Relaxed structures from a DFT study of interstitial Ag in GaN (P63mc)

They can include metastable forms and reference structures, such as a clean host or a free molecule. Learned potentials proposed many of the starting structures, and made any amorphous part.

A periodic cell (AgGa150N150, charge +2, net moment 1 μB), relaxed in HSE06:
301
Lattice="15.9242 0 0 -7.9621 13.7908 0 0 0 15.534" pbc="T T T"
Ga -0.026 1.854 0
Ga 4.789 4.62 -0.001
Ga 7.948 10.091 -0.001
Ag -4.257 13.49 0.917
N 9.552 1.837 1.95
N 12.738 1.84 1.947
N -1.594 4.597 1.947
N 1.59 4.599 1.948
N 7.968 4.599 1.948
N 11.148 4.596 1.948
N 9.555 7.349 1.948
N -3.184 7.358 1.95
N 0 7.35 1.948
N 3.185 7.354 1.947
N 6.371 7.354 1.948
N -1.586 10.109 1.947
N 1.593 10.113 1.949
N 4.778 10.113 1.947
N 0.007 12.868 1.947
N 3.189 12.874 1.948
N 6.367 12.873 1.948
N -0.004 1.841 1.952
N 6.377 1.844 1.957
N 3.195 1.851 1.962
N 4.78 4.599 1.951
N -4.778 10.104 1.957
N 7.962 10.109 1.951
N -6.375 12.857 1.962
N -3.136 12.843 2.533
Ga 1.562 0.937 2.625
Ga 7.975 0.916 2.601
Ga 11.149 0.921 2.586
Ga 14.322 0.921 2.59
Ga -0.006 3.686 2.59
Ga 3.182 3.712 2.602
Ga 6.384 3.701 2.593
Ga 9.559 3.678 2.587
Ga 12.738 3.678 2.586
Ga -1.593 6.433 2.586
Ga 1.594 6.441 2.588
Ga 4.778 6.444 2.588
Ga 7.962 6.436 2.587
Ga 11.149 6.431 2.587
Ga -3.176 9.184 2.601
Ga 0.013 9.179 2.588
Ga 3.187 9.192 2.585
Ga 6.363 9.189 2.588
Ga 9.541 9.17 2.593
Ga 1.611 11.948 2.588
Ga 4.773 11.948 2.588
Ga 7.93 11.937 2.602
Ga -1.489 11.892 2.668
Ga 4.844 1.052 2.779
Ga -4.859 11.827 2.779
N 11.148 0.919 4.536
N 14.331 0.919 4.538
N 0 3.679 4.538
N 3.183 3.681 4.548
N 6.373 3.679 4.545
N 9.555 3.678 4.537
N 12.74 3.677 4.536
N -1.592 6.435 4.536
N 1.594 6.437 4.536
N 4.778 6.436 4.537
N 7.961 6.436 4.536
N 11.147 6.435 4.537
N 0 9.19 4.54
N 3.186 9.193 4.535
N 6.37 9.193 4.537
N 9.555 9.19 4.545
N 1.596 11.953 4.54
N 4.777 11.95 4.536
N 7.958 11.952 4.548
N 1.594 0.919 4.565
N 7.96 0.919 4.553
N -3.186 9.196 4.553
N -1.564 11.935 4.616
N 4.781 0.957 4.673
N -4.808 11.93 4.672
Ga -0.014 1.847 5.183
Ga 9.564 1.843 5.175
Ga 12.737 1.841 5.175
Ga 3.161 1.864 5.232
Ga 6.404 1.866 5.238
Ga -1.596 4.597 5.175
Ga 1.586 4.605 5.179
Ga 4.78 4.604 5.181
Ga 7.969 4.603 5.177
Ga 11.149 4.596 5.174
Ga -3.184 7.344 5.175
Ga 0.001 7.35 5.174
Ga 9.553 7.345 5.177
Ga 3.186 7.357 5.174
Ga 6.37 7.355 5.175
Ga -4.784 10.07 5.238
Ga -1.585 10.089 5.211
Ga 1.597 10.111 5.172
Ga 4.776 10.112 5.174
Ga 7.957 10.107 5.181
Ga -6.403 12.879 5.232
Ga -3.174 12.865 5.218
Ga 0.025 12.877 5.211
Ga 3.19 12.873 5.174
Ga 6.359 12.873 5.179
N -0.006 1.842 7.13
N 9.561 1.842 7.125
N 12.739 1.84 7.125
N -1.594 4.597 7.125
N 1.59 4.599 7.128
N 4.778 4.6 7.13
N 7.966 4.599 7.127
N 11.148 4.596 7.126
N -3.185 7.348 7.125
N 0 7.351 7.123
N 3.185 7.355 7.124
N 6.371 7.354 7.126
N 9.555 7.351 7.127
N 1.596 10.111 7.122
N 4.777 10.113 7.124
N 7.96 10.111 7.13
N 3.188 12.874 7.123
N 6.367 12.873 7.128
N 3.178 1.845 7.172
N 6.378 1.846 7.174
N -4.779 10.102 7.174
N -1.59 10.106 7.157
N -6.378 12.874 7.172
N -3.182 12.87 7.171
N 0.007 12.873 7.157
Ga 1.575 0.929 7.777
Ga 4.779 0.923 7.784
Ga 7.981 0.926 7.772
Ga 11.151 0.92 7.761
Ga 14.325 0.921 7.763
Ga -0.005 3.683 7.763
Ga 3.183 3.696 7.77
Ga 6.374 3.697 7.771
Ga 9.558 3.68 7.763
Ga 12.738 3.678 7.762
Ga -1.591 6.432 7.761
Ga 1.594 6.438 7.76
Ga 4.777 6.441 7.762
Ga 7.961 6.436 7.763
Ga 11.146 6.431 7.763
Ga -3.181 9.174 7.772
Ga 0.015 9.184 7.76
Ga 3.188 9.192 7.76
Ga 6.365 9.191 7.762
Ga 9.54 9.18 7.771
Ga -4.78 11.949 7.784
Ga -1.584 11.947 7.78
Ga 1.609 11.944 7.76
Ga 4.775 11.95 7.76
Ga 7.945 11.944 7.77
N 1.578 0.927 9.722
N 7.976 0.927 9.715
N 11.149 0.919 9.714
N 14.327 0.92 9.715
N -0.003 3.681 9.715
N 3.185 3.693 9.718
N 6.372 3.692 9.717
N 9.555 3.68 9.716
N 12.738 3.678 9.715
N -1.592 6.434 9.714
N 1.595 6.438 9.711
N 4.778 6.44 9.714
N 7.961 6.436 9.715
N 11.145 6.434 9.716
N -3.185 9.178 9.715
N 0.015 9.184 9.708
N 3.188 9.192 9.713
N 6.366 9.191 9.714
N 9.543 9.185 9.717
N 1.608 11.944 9.708
N 4.776 11.949 9.711
N 7.949 11.944 9.718
N 4.778 0.917 9.759
N -1.586 11.948 9.753
N -4.775 11.952 9.759
Ga 12.737 1.842 10.35
Ga 3.162 1.86 10.322
Ga 6.395 1.859 10.324
Ga -1.597 4.597 10.35
Ga 1.583 4.606 10.344
Ga 4.781 4.609 10.349
Ga 0.003 7.347 10.346
Ga 3.186 7.356 10.348
Ga 6.369 7.355 10.349
Ga -4.782 10.081 10.324
Ga -1.583 10.076 10.316
Ga 1.601 10.108 10.348
Ga 4.777 10.112 10.348
Ga 7.953 10.104 10.349
Ga -6.399 12.88 10.322
Ga -3.176 12.866 10.348
Ga 0.037 12.882 10.316
Ga 3.193 12.873 10.346
Ga 6.357 12.874 10.344
Ga -0.018 1.849 10.35
Ga 9.568 1.847 10.353
Ga 7.969 4.604 10.352
Ga 11.148 4.596 10.351
Ga -3.185 7.339 10.353
Ga 9.552 7.346 10.352
N -0.015 1.847 12.304
N 9.56 1.844 12.307
N 12.736 1.843 12.304
N 3.147 1.873 12.278
N 6.404 1.867 12.275
N -1.597 4.598 12.304
N 1.578 4.607 12.297
N 4.782 4.603 12.303
N 7.969 4.603 12.306
N 11.147 4.597 12.304
N -3.186 7.347 12.306
N 0.001 7.342 12.299
N 9.553 7.346 12.306
N 3.185 7.355 12.303
N 6.371 7.354 12.303
N -4.785 10.069 12.275
N -1.579 10.051 12.264
N 1.594 10.112 12.304
N 4.777 10.113 12.303
N 7.96 10.106 12.303
N -6.418 12.887 12.278
N 0.06 12.891 12.264
N 3.197 12.877 12.299
N 6.354 12.878 12.297
N -3.167 12.861 12.429
Ga 4.775 1.055 12.806
Ga -4.896 11.886 12.806
Ga -1.424 11.854 12.793
Ga 1.568 0.933 12.918
Ga 7.978 0.928 12.934
Ga 11.151 0.922 12.94
Ga 14.32 0.923 12.938
Ga -0.01 3.686 12.938
Ga 3.172 3.722 12.913
Ga 6.382 3.704 12.941
Ga 9.559 3.682 12.942
Ga 12.737 3.679 12.939
Ga -1.593 6.431 12.94
Ga 1.593 6.44 12.938
Ga 4.778 6.445 12.939
Ga 7.96 6.437 12.942
Ga 11.146 6.429 12.942
Ga -3.185 9.175 12.934
Ga 0.023 9.162 12.939
Ga 3.19 9.191 12.939
Ga 6.362 9.188 12.939
Ga 9.538 9.17 12.941
Ga 1.632 11.948 12.939
Ga 4.774 11.949 12.938
Ga 7.917 11.94 12.913
Ga -3.08 12.811 14.532
N 4.784 0.984 14.787
N -4.83 11.914 14.787
N -1.489 11.892 14.785
N 1.578 0.928 14.883
N 7.956 0.916 14.891
N 11.143 0.919 14.894
N 14.325 0.919 14.894
N -0.003 3.684 14.894
N 3.177 3.74 14.87
N 6.369 3.68 14.897
N 9.553 3.677 14.895
N 12.737 3.679 14.893
N -1.594 6.439 14.894
N 1.59 6.448 14.89
N 4.778 6.444 14.892
N 7.961 6.437 14.894
N 11.147 6.437 14.895
N -3.185 9.201 14.891
N 0.004 9.187 14.891
N 3.184 9.194 14.891
N 6.363 9.189 14.892
N 9.552 9.193 14.897
N 4.765 11.948 14.89
N 7.905 11.928 14.87
N 1.6 11.951 14.891
Ga 6.381 1.846 15.53
Ga 9.558 1.842 15.531
Ga 12.731 1.844 15.53
Ga 3.14 1.956 15.469
Ga -1.601 4.601 15.53
Ga 1.571 4.628 15.532
Ga 7.968 4.601 15.531
Ga 11.147 4.597 15.531
Ga 9.554 7.348 15.531
Ga -3.186 7.351 15.531
Ga -0.002 7.354 15.531
Ga 3.185 7.36 15.529
Ga 6.369 7.355 15.531
Ga -4.778 10.1 15.53
Ga -1.584 10.092 15.528
Ga 1.596 10.111 15.529
Ga 4.773 10.111 15.529
Ga -6.493 12.851 15.469
Ga 0.022 12.875 15.528
Ga 3.185 12.874 15.531
Ga 6.332 12.875 15.532

A periodic cell (AgGa150N150, charge +1), relaxed in HSE06:
301
Lattice="15.9242 0 0 -7.9621 13.7908 0 0 0 15.534" pbc="T T T"
Ga -0.008 1.825 0.001
Ga 3.186 1.839 -0.001
Ga 12.737 1.837 -0.001
Ga -1.618 4.599 0.001
Ga 11.148 4.598 0.001
Ga -3.192 7.359 -0.001
Ga -0.019 7.366 0.001
Ga 6.37 7.353 -0.001
Ga 9.553 7.355 -0.001
Ga -4.778 10.114 0
Ga -1.6 10.117 -0.001
Ga 1.577 10.134 0.001
Ga 4.785 10.126 0.001
Ga 7.965 10.115 0
Ga -6.37 12.868 0
Ga -3.186 12.873 -0.001
Ga -0.001 12.87 0.001
Ga 3.185 12.874 -0.001
Ga 6.37 12.871 0
Ag 3.824 5.147 0.912
N 6.374 1.842 1.946
N 9.554 1.839 1.95
N 12.739 1.838 1.95
N -1.6 4.597 1.95
N 7.961 4.591 1.946
N -3.187 7.356 1.95
N -1.595 10.114 1.95
N 1.588 10.119 1.95
N 3.185 12.872 1.95
N -0.002 1.836 1.953
N 3.181 1.834 1.959
N 1.582 4.582 1.964
N 11.147 4.598 1.95
N -0.002 7.356 1.953
N 3.192 7.371 1.964
N 6.371 7.36 1.959
N 9.55 7.352 1.952
N -4.777 10.113 1.95
N 4.779 10.116 1.953
N 7.966 10.116 1.951
N -6.37 12.867 1.95
N -3.185 12.877 1.952
N -0.001 12.87 1.95
N 6.37 12.871 1.951
Ga 1.585 0.904 2.594
Ga 4.784 0.921 2.6
Ga 7.965 0.914 2.589
Ga 11.147 0.919 2.586
Ga 14.327 0.916 2.589
Ga -0.022 3.67 2.6
Ga 9.56 3.677 2.589
Ga 12.734 3.675 2.589
N 4.804 4.581 2.635
Ga -1.598 6.436 2.589
Ga 1.579 6.443 2.615
Ga 7.964 6.429 2.6
Ga 11.146 6.436 2.587
Ga -3.186 9.194 2.587
Ga -0.004 9.198 2.589
Ga 3.18 9.216 2.6
Ga 6.379 9.207 2.594
Ga 9.556 9.193 2.588
Ga -4.776 11.951 2.587
Ga -1.593 11.952 2.586
Ga 1.592 11.958 2.589
Ga 4.777 11.957 2.589
Ga 7.961 11.952 2.588
Ga 6.421 3.648 2.673
Ga 3.138 3.581 2.788
Ga 4.837 6.524 2.788
N 1.588 0.908 4.547
N 7.967 0.908 4.542
N 11.149 0.918 4.537
N 14.33 0.918 4.539
N -0.012 3.677 4.55
N 9.567 3.678 4.542
N 12.739 3.675 4.538
N -1.594 6.435 4.539
N 11.149 6.436 4.537
N -3.185 9.193 4.538
N -0.001 9.195 4.539
N 3.179 9.204 4.55
N 6.377 9.203 4.547
N 9.556 9.195 4.539
N -4.777 11.95 4.539
N -1.592 11.949 4.537
N 1.594 11.953 4.538
N 4.778 11.953 4.539
N 7.961 11.953 4.538
N 4.777 0.921 4.556
N 6.435 3.64 4.636
N 1.594 6.434 4.564
N 7.961 6.434 4.556
N 3.122 3.634 4.695
N 4.783 6.511 4.695
Ga 4.79 4.589 5.117
Ga -0.003 1.834 5.179
Ga 3.174 1.796 5.241
Ga 6.384 1.816 5.215
Ga 9.558 1.837 5.171
Ga 12.739 1.837 5.174
Ga -1.603 4.598 5.178
Ga 1.557 4.601 5.234
Ga 7.989 4.596 5.215
Ga 11.153 4.598 5.174
Ga -3.186 7.357 5.175
Ga -0.009 7.36 5.179
Ga 3.164 7.383 5.234
Ga 6.401 7.386 5.241
Ga 9.561 7.357 5.174
Ga -4.775 10.112 5.175
Ga -1.595 10.113 5.175
Ga 1.587 10.121 5.178
Ga 4.779 10.118 5.179
Ga 7.969 10.12 5.177
Ga -6.372 12.861 5.177
Ga -3.183 12.864 5.174
Ga 0.002 12.865 5.174
Ga 3.186 12.872 5.174
Ga 6.37 12.871 5.176
N -0.003 1.835 7.13
N 9.56 1.835 7.123
N 12.74 1.838 7.127
N -1.597 4.598 7.129
N 4.781 4.594 7.131
N 11.153 4.599 7.125
N -3.185 7.357 7.127
N -0.009 7.36 7.129
N 9.564 7.36 7.126
N -4.776 10.112 7.127
N -1.594 10.112 7.127
N 1.589 10.116 7.129
N 4.779 10.117 7.13
N 7.967 10.116 7.129
N -6.37 12.865 7.129
N -3.184 12.86 7.126
N 0.001 12.865 7.125
N 3.186 12.871 7.127
N 6.371 12.87 7.128
N 3.183 1.819 7.18
N 6.374 1.823 7.164
N 1.578 4.602 7.177
N 7.977 4.601 7.164
N 3.173 7.365 7.177
N 6.385 7.366 7.18
Ga 1.578 0.906 7.772
Ga 4.781 0.897 7.771
Ga 7.977 0.908 7.761
Ga 11.15 0.917 7.761
Ga 14.328 0.916 7.763
Ga -0.016 3.669 7.77
Ga 3.192 3.679 7.759
Ga 6.37 3.677 7.756
Ga 9.571 3.669 7.761
Ga 12.739 3.675 7.761
Ga -1.598 6.437 7.763
Ga 1.575 6.446 7.775
Ga 4.78 6.428 7.759
Ga 7.983 6.443 7.771
Ga 11.151 6.436 7.762
Ga -3.185 9.194 7.763
Ga -0.004 9.198 7.763
Ga 3.184 9.211 7.77
Ga 6.374 9.212 7.772
Ga 9.558 9.196 7.764
Ga -4.778 11.947 7.764
Ga -1.591 11.947 7.762
Ga 1.594 11.953 7.761
Ga 4.778 11.956 7.763
Ga 7.962 11.952 7.765
N 1.579 0.908 9.718
N 4.778 0.899 9.714
N 7.981 0.907 9.709
N 11.152 0.916 9.715
N 14.329 0.916 9.716
N -0.015 3.668 9.718
N 3.188 3.677 9.744
N 6.378 3.673 9.739
N 9.575 3.667 9.709
N 12.74 3.674 9.714
N -1.597 6.436 9.716
N 1.576 6.445 9.718
N 4.779 6.432 9.744
N 7.98 6.445 9.714
N 11.15 6.435 9.716
N -3.185 9.194 9.717
N -0.003 9.197 9.716
N 3.185 9.211 9.718
N 6.372 9.211 9.718
N 9.556 9.196 9.718
N -4.779 11.949 9.718
N -1.591 11.949 9.716
N 1.596 11.953 9.714
N 4.778 11.955 9.717
N 7.961 11.952 9.718
Ga 3.181 1.809 10.314
Ga 6.379 1.802 10.305
Ga -1.602 4.599 10.348
Ga 1.566 4.605 10.312
Ga 4.786 4.591 10.335
Ga 7.998 4.606 10.305
Ga 11.157 4.598 10.349
Ga 3.164 7.373 10.312
Ga 6.393 7.373 10.314
Ga 1.586 10.12 10.348
Ga 0.004 12.862 10.349
Ga -0.007 1.831 10.352
Ga 9.564 1.833 10.35
Ga 12.74 1.837 10.351
Ga -3.186 7.357 10.352
Ga -0.016 7.364 10.352
Ga 9.568 7.362 10.355
Ga -4.776 10.112 10.353
Ga -1.595 10.113 10.352
Ga 4.78 10.123 10.352
Ga 7.968 10.119 10.355
Ga -6.372 12.863 10.355
Ga -3.185 12.856 10.355
Ga 3.187 12.871 10.351
Ga 6.37 12.871 10.352
N -0.001 1.833 12.306
N 3.177 1.792 12.264
N 6.385 1.771 12.254
N 9.558 1.837 12.305
N 12.741 1.838 12.305
N -1.605 4.603 12.301
N 1.543 4.615 12.264
N 8.028 4.617 12.254
N 11.162 4.602 12.302
N -3.187 7.358 12.306
N -0.014 7.363 12.304
N 3.145 7.388 12.264
N 6.406 7.385 12.264
N 9.562 7.36 12.308
N -4.777 10.113 12.307
N -1.597 10.113 12.306
N 1.58 10.121 12.301
N 4.781 10.117 12.306
N 7.97 10.119 12.308
N -6.371 12.862 12.308
N -3.186 12.862 12.308
N 0.003 12.856 12.302
N 3.186 12.87 12.305
N 6.371 12.87 12.306
N 4.798 4.584 12.409
Ga 3.063 3.611 12.796
Ga 6.544 3.576 12.777
Ga 4.774 6.574 12.796
Ga 1.58 0.898 12.943
Ga 4.777 0.904 12.932
Ga 7.984 0.887 12.941
Ga 11.152 0.916 12.942
Ga 14.327 0.915 12.943
Ga -0.036 3.67 12.922
Ga 9.594 3.674 12.941
Ga 12.739 3.675 12.942
Ga -1.602 6.439 12.942
Ga 1.572 6.447 12.919
Ga 7.975 6.443 12.932
Ga 11.151 6.438 12.944
Ga -3.187 9.195 12.942
Ga -0.008 9.2 12.942
Ga 3.173 9.228 12.922
Ga 6.382 9.215 12.943
Ga 9.559 9.197 12.945
Ga -4.778 11.946 12.945
Ga -1.593 11.947 12.944
Ga 1.594 11.953 12.942
Ga 4.779 11.958 12.943
Ga 7.961 11.952 12.946
Ga 4.893 4.53 14.508
N 3.128 3.636 14.756
N 6.488 3.609 14.757
N 4.785 6.505 14.756
N 1.593 0.919 14.898
N 4.777 0.929 14.888
N 7.967 0.911 14.891
N 11.147 0.919 14.894
N 14.328 0.916 14.895
N -0.04 3.662 14.877
N 9.564 3.677 14.891
N 12.732 3.674 14.893
N -1.6 6.435 14.896
N 1.577 6.445 14.879
N 7.954 6.431 14.888
N 11.143 6.436 14.896
N -3.187 9.195 14.895
N -0.004 9.2 14.896
N 3.178 9.236 14.878
N 6.37 9.193 14.898
N 9.553 9.193 14.897
N -4.777 11.953 14.897
N -1.595 11.955 14.896
N 1.591 11.96 14.893
N 4.778 11.956 14.895
N 7.961 11.952 14.897
Ga 6.377 1.824 15.531
Ga 9.557 1.837 15.531
Ga 1.504 4.586 15.491
Ga 7.978 4.597 15.531
Ga 3.15 7.436 15.491

A periodic cell (AgGa150N150, charge +2, net moment 1 μB), relaxed in DD-r2SCAN (18.4% exact exchange):
301
Lattice="15.8551 0 0 -7.9275 13.7309 0 0 0 15.4707" pbc="T T T"
Ga -0.026 1.845 0.001
Ga 9.516 1.834 -0.001
Ga 1.564 4.608 0
Ga 4.768 4.6 0.001
Ga 7.933 4.581 -0.001
Ga 11.098 4.577 -0.001
Ga -3.173 7.319 -0.001
Ga -0.003 7.322 0
Ga 6.341 7.323 -0.001
Ga 9.512 7.316 -0.001
Ga 7.913 10.047 0.001
Ga 3.17 12.818 0
Ga 6.304 12.819 0
Ag -4.236 13.43 0.91
N -0.004 1.833 1.945
N 6.348 1.835 1.95
N 9.51 1.828 1.944
N 12.683 1.832 1.941
N -1.588 4.577 1.941
N 1.583 4.579 1.942
N 4.759 4.578 1.945
N 7.933 4.579 1.942
N 11.099 4.576 1.942
N -3.171 7.327 1.944
N 0 7.318 1.942
N 3.171 7.322 1.941
N 6.343 7.322 1.942
N 9.514 7.317 1.942
N -4.757 10.061 1.95
N -1.579 10.064 1.942
N 1.586 10.069 1.943
N 4.757 10.069 1.941
N 7.927 10.066 1.945
N 0.007 12.812 1.942
N 3.175 12.818 1.942
N 6.339 12.817 1.942
N 3.181 1.843 1.956
N -6.348 12.801 1.956
N -3.118 12.785 2.528
Ga 1.555 0.933 2.617
Ga 7.94 0.912 2.593
Ga 11.1 0.917 2.578
Ga 14.259 0.917 2.581
Ga -0.007 3.669 2.581
Ga 3.167 3.696 2.593
Ga 6.356 3.684 2.584
Ga 9.517 3.662 2.578
Ga 12.683 3.662 2.578
Ga -1.586 6.405 2.578
Ga 1.587 6.413 2.579
Ga 4.757 6.415 2.58
Ga 7.927 6.408 2.578
Ga 11.1 6.403 2.578
Ga -3.162 9.144 2.593
Ga 0.013 9.138 2.581
Ga 6.335 9.149 2.58
Ga 9.5 9.13 2.584
Ga 3.174 9.152 2.576
Ga 1.605 11.896 2.581
Ga 4.753 11.896 2.579
Ga 7.896 11.886 2.593
Ga -1.478 11.838 2.664
Ga 4.822 1.048 2.769
Ga -4.839 11.777 2.769
N 1.587 0.914 4.548
N 7.925 0.914 4.537
N 11.1 0.915 4.519
N 14.269 0.915 4.522
N 0 3.662 4.522
N 3.169 3.664 4.531
N 6.345 3.662 4.528
N 9.514 3.662 4.52
N 12.684 3.661 4.52
N -1.585 6.406 4.519
N 1.587 6.408 4.52
N 4.757 6.408 4.521
N 7.926 6.408 4.519
N 11.098 6.407 4.52
N 0.001 9.15 4.524
N -3.172 9.156 4.537
N 3.172 9.153 4.518
N 6.342 9.153 4.521
N 9.514 9.15 4.528
N 1.589 11.901 4.524
N 4.757 11.898 4.52
N 7.924 11.9 4.531
N -1.556 11.883 4.602
N 4.76 0.951 4.654
N -4.786 11.878 4.654
Ga -0.014 1.839 5.165
Ga 9.523 1.835 5.157
Ga 12.682 1.833 5.156
Ga 3.148 1.855 5.214
Ga 6.375 1.857 5.219
Ga -1.589 4.577 5.156
Ga 1.579 4.584 5.16
Ga 4.759 4.583 5.162
Ga 7.935 4.583 5.158
Ga 11.1 4.576 5.156
Ga -3.17 7.312 5.157
Ga 0.001 7.317 5.155
Ga 3.172 7.324 5.155
Ga 6.342 7.323 5.156
Ga 9.511 7.314 5.158
Ga -4.762 10.027 5.219
Ga -1.577 10.045 5.194
Ga 1.59 10.066 5.154
Ga 4.756 10.067 5.155
Ga 7.923 10.063 5.162
Ga -6.375 12.823 5.214
Ga -3.159 12.808 5.202
Ga 0.025 12.82 5.194
Ga 3.177 12.817 5.155
Ga 6.332 12.817 5.16
N -0.007 1.834 7.103
N 3.165 1.836 7.145
N 6.35 1.837 7.147
N 9.519 1.834 7.098
N 12.683 1.832 7.098
N -1.587 4.576 7.098
N 1.583 4.578 7.101
N 4.757 4.58 7.102
N 7.931 4.579 7.099
N 11.099 4.576 7.098
N -3.171 7.316 7.098
N 0 7.319 7.096
N 3.171 7.323 7.097
N 6.343 7.322 7.098
N 9.513 7.319 7.099
N -4.758 10.059 7.147
N -1.583 10.062 7.131
N 1.589 10.067 7.095
N 4.757 10.069 7.097
N 7.925 10.067 7.102
N -6.35 12.818 7.145
N -3.168 12.814 7.145
N 0.007 12.817 7.131
N 3.174 12.817 7.096
N 6.339 12.817 7.101
Ga 1.568 0.925 7.748
Ga 7.946 0.922 7.743
Ga 11.102 0.916 7.732
Ga 14.263 0.917 7.734
Ga -0.005 3.666 7.734
Ga 3.169 3.68 7.741
Ga 6.346 3.681 7.742
Ga 9.516 3.664 7.734
Ga 12.683 3.662 7.732
Ga -1.585 6.404 7.732
Ga 1.587 6.41 7.73
Ga 4.757 6.413 7.732
Ga 7.927 6.408 7.733
Ga 11.098 6.403 7.734
Ga -3.168 9.134 7.743
Ga 0.015 9.143 7.732
Ga 9.498 9.14 7.742
Ga 3.174 9.152 7.731
Ga 6.337 9.151 7.732
Ga 1.602 11.892 7.732
Ga 4.755 11.897 7.73
Ga 7.91 11.892 7.741
Ga 4.758 0.919 7.757
Ga -4.759 11.897 7.757
Ga -1.577 11.895 7.753
N 1.571 0.923 9.684
N 4.757 0.913 9.722
N 7.941 0.923 9.678
N 11.1 0.915 9.677
N 14.265 0.916 9.677
N -0.003 3.665 9.677
N 3.171 3.677 9.68
N 6.344 3.676 9.679
N 9.514 3.664 9.678
N 12.683 3.662 9.677
N -1.585 6.406 9.677
N 1.588 6.41 9.673
N 4.757 6.412 9.676
N 7.926 6.408 9.677
N 11.097 6.406 9.678
N -3.171 9.138 9.678
N 0.015 9.144 9.671
N 9.501 9.145 9.679
N 3.174 9.152 9.676
N 6.338 9.151 9.676
N -4.755 11.9 9.722
N -1.579 11.896 9.716
N 1.601 11.892 9.671
N 4.755 11.897 9.673
N 7.914 11.892 9.68
Ga -0.018 1.841 10.31
Ga 9.526 1.839 10.314
Ga 12.681 1.834 10.31
Ga 3.148 1.852 10.282
Ga 6.368 1.851 10.284
Ga -1.59 4.577 10.31
Ga 1.576 4.586 10.304
Ga 4.76 4.589 10.309
Ga 7.934 4.584 10.312
Ga 11.099 4.576 10.311
Ga -3.172 7.307 10.314
Ga 0.003 7.315 10.307
Ga 3.172 7.324 10.308
Ga 6.342 7.323 10.309
Ga 9.51 7.314 10.312
Ga -4.762 10.037 10.284
Ga -1.577 10.032 10.277
Ga 1.594 10.064 10.309
Ga 4.756 10.068 10.308
Ga 7.919 10.06 10.309
Ga -6.372 12.825 10.282
Ga -3.163 12.811 10.311
Ga 0.036 12.826 10.277
Ga 3.179 12.817 10.307
Ga 6.329 12.818 10.304
N 3.132 1.865 12.229
N 6.377 1.86 12.227
N 1.571 4.587 12.249
N -4.765 10.024 12.227
N -1.573 10.008 12.217
N -6.391 12.831 12.229
N 0.059 12.835 12.217
N 6.325 12.822 12.249
N -0.015 1.839 12.256
N 9.519 1.836 12.258
N 12.681 1.835 12.255
N -1.591 4.577 12.255
N 4.761 4.582 12.254
N 7.935 4.583 12.257
N 11.099 4.577 12.256
N -3.173 7.315 12.258
N 0.001 7.31 12.251
N 3.171 7.323 12.254
N 6.343 7.322 12.255
N 9.511 7.314 12.257
N 1.587 10.068 12.256
N 4.756 10.069 12.254
N 7.925 10.062 12.254
N 3.182 12.821 12.251
N -3.154 12.805 12.379
Ga -1.418 11.803 12.745
Ga 4.755 1.053 12.755
Ga -4.877 11.833 12.755
Ga 1.561 0.929 12.868
Ga 7.944 0.925 12.884
Ga 11.102 0.918 12.89
Ga 14.257 0.919 12.888
Ga -0.01 3.67 12.888
Ga 3.158 3.707 12.863
Ga 6.354 3.688 12.891
Ga 9.518 3.666 12.891
Ga 12.681 3.663 12.889
Ga -1.586 6.403 12.89
Ga 1.586 6.412 12.887
Ga 4.757 6.417 12.888
Ga 7.926 6.409 12.891
Ga 11.097 6.401 12.891
Ga -3.171 9.135 12.884
Ga 0.023 9.122 12.89
Ga 6.334 9.148 12.888
Ga 9.496 9.13 12.891
Ga 3.175 9.151 12.888
Ga 1.624 11.896 12.89
Ga 4.752 11.897 12.887
Ga 7.882 11.888 12.863
Ga -3.07 12.757 14.471
N 4.763 0.983 14.725
N -1.486 11.842 14.73
N -4.812 11.861 14.725
N 1.572 0.923 14.826
N 7.921 0.912 14.832
N 11.095 0.915 14.835
N 14.263 0.914 14.835
N -0.003 3.668 14.835
N 3.163 3.724 14.812
N 6.341 3.664 14.838
N 9.511 3.661 14.836
N 12.682 3.663 14.834
N -1.588 6.411 14.835
N 1.582 6.421 14.831
N 4.757 6.416 14.833
N 7.926 6.409 14.836
N 11.098 6.409 14.836
N 0.003 9.148 14.833
N 6.335 9.149 14.833
N -3.172 9.161 14.832
N 3.17 9.154 14.832
N 9.51 9.153 14.838
N 1.592 11.9 14.833
N 4.743 11.896 14.831
N 7.869 11.876 14.812
Ga 3.127 1.948 15.409
Ga -6.466 12.795 15.409
Ga 6.353 1.839 15.468
Ga 12.676 1.836 15.469
Ga -1.594 4.581 15.469
Ga 3.17 7.328 15.468
Ga -1.578 10.049 15.468
Ga -4.758 10.056 15.468
Ga 1.589 10.067 15.468
Ga 4.752 10.067 15.468
Ga 0.021 12.819 15.468
